Relaxed structures from a DFT study of these cases:
- bulk polar (Pca21) Hf0.5Zr0.5O2; ordered alloy, at +1% biaxial strain in its (111) plane
- bulk hcp Ru; stress-free
- a shorted capacitor of polar (Pca21) Hf0.5Zr0.5O2 (111) between Ru(0001) electrodes; 6 cation planes thick, ordered alloy, at +1% biaxial strain, hcp Ru strained to fit the film, abrupt single-domain model

They can include metastable forms, forms that only their symmetry keeps from distorting, and reference structures, such as a clean host or a free molecule. Many lattices were held, and may come from another functional. Learned potentials proposed many of the starting structures, and made any amorphous part.

The film's bulk crystal (2 Hf, 8 O and 2 Zr atoms), relaxed in r2SCAN+rVV10 with the lattice of its (111) plane held:
12
Lattice="3.8227 2.144 2.9263 -3.5198 2.144 2.9263 0.0013 -4.1453 2.9263" pbc="T T T"
O -0.606 0.391 1.725
O 1.8 1.184 2.765
Hf -1.701 -0.874 3.056
O -1.757 1.237 3.802
O 0.264 -1.145 3.869
O 2.674 -0.398 4.956
O 0.439 2.154 5.058
O -1.9 -0.913 5.168
Zr -0.019 -2.027 5.798
Zr -1.433 1.187 5.899
O 0.293 0.008 6.411
Hf 0.252 0.042 8.615

A periodic stack of film and electrode (12 Hf, 48 O, 42 Ru and 12 Zr atoms), relaxed in r2SCAN+rVV10 with its third lattice vector free:
114
Lattice="-3.5211 6.2893 0 -7.3425 0 0 -1.571 -2.1968 30.6234" pbc="T T T"
Hf -9.028 3.264 0.137
O -3.556 2.021 0.467
O -6.993 2.97 0.939
O -9.11 5.451 0.906
O -0.626 0.401 1.69
O -4.635 3.802 1.912
O -3.345 0.013 2.049
O -9.217 3.233 2.225
Hf -3.576 2.066 2.706
O -5.516 1.191 2.755
Zr -7.337 2.126 2.849
Zr -8.75 5.342 2.962
Hf -5.207 5.415 3.04
O -7.011 4.164 3.454
O -1.755 1.233 3.767
O -3.242 5.16 3.829
O -4.116 2.566 4.589
O -8.149 5.907 4.924
O -6.885 2.161 5.025
O -5.394 5.383 5.153
O -9.037 3.344 5.632
Hf -7.067 4.192 5.665
Zr -3.517 4.269 5.77
Zr -1.41 1.194 5.867
Hf -5.199 1.282 5.955
O -7.013 0.017 6.373
O -5.254 3.378 6.689
O -3.236 1.033 6.757
O -7.63 4.691 7.544
O -8.148 1.771 7.836
O -10.395 4.3 7.938
O -5.393 1.235 8.068
O -5.215 5.493 8.524
Hf -7.071 0.046 8.583
Zr -3.52 0.119 8.697
Zr -4.926 3.349 8.792
Hf -8.716 3.426 8.882
O -3.19 2.157 9.301
O -8.787 5.523 9.629
O -6.748 3.171 9.696
O -7.656 0.556 10.462
O -4.294 3.957 10.713
O -3.051 0.119 10.857
O -8.898 3.387 11.006
O -5.212 1.326 11.467
Hf -3.246 2.185 11.478
Zr -7.051 2.242 11.609
Zr -4.906 -0.821 11.732
Hf -1.359 -0.736 11.843
O -6.65 4.284 12.269
O -6.734 -0.896 12.643
O -8.831 1.376 12.555
O -3.922 2.839 13.245
O -4.202 -0.194 13.654
O -6.637 2.236 13.755
O -1.532 -0.719 14.014
O -8.689 3.585 14.302
Hf -6.769 4.321 14.437
Zr -8.392 1.336 14.645
Hf -4.91 1.408 14.648
Zr -10.58 4.339 14.56
O -6.562 0.154 15.208
O -2.973 1.672 15.309
O -5.06 3.438 15.352
Ru -5.99 0.404 17.268
Ru -3.144 1.395 17.332
Ru -7.373 4.958 17.348
Ru -8.526 -0.417 17.391
Ru -7.938 2.345 17.374
Ru -5.295 3.258 17.368
Ru -9.93 4.099 17.422
Ru -4.813 1.668 19.329
Ru -5.381 -1.006 19.414
Ru -2.76 -0.126 19.379
Ru -7.445 0.795 19.384
Ru -9.491 2.565 19.418
Ru -6.874 3.494 19.416
Ru -11.545 4.373 19.406
Ru -3.82 -1.304 21.493
Ru -8.53 -0.409 21.474
Ru -5.869 0.506 21.473
Ru -3.258 1.385 21.468
Ru -7.929 2.289 21.492
Ru -5.288 3.168 21.466
Ru -9.995 4.077 21.494
Ru -5.378 -1.018 23.595
Ru -2.768 -0.115 23.602
Ru -7.447 0.775 23.59
Ru -4.801 1.689 23.616
Ru -9.514 2.557 23.608
Ru -6.844 3.478 23.624
Ru -11.576 4.359 23.6
Ru -3.827 -1.323 25.732
Ru -8.539 -0.41 25.67
Ru -5.88 0.488 25.668
Ru -3.264 1.363 25.724
Ru -7.913 2.27 25.693
Ru -9.975 4.084 25.665
Ru -5.295 3.184 25.76
Ru -7.924 -1.812 27.704
Ru -5.386 -1.047 27.684
Ru -2.744 -0.188 27.729
Ru -7.417 0.774 27.654
Ru -9.477 2.545 27.656
Ru -4.859 1.665 27.775
Ru -6.939 3.431 27.811
O -9.45 2.302 29.616
O -7.275 -1.126 29.798
O -2.655 -0.565 29.768
O -4.887 2.031 29.875
O -7.079 3.198 30.15
Zr -6.805 1.018 30.52
Hf -5.129 4.046 30.466
Zr -8.981 4.075 30.538
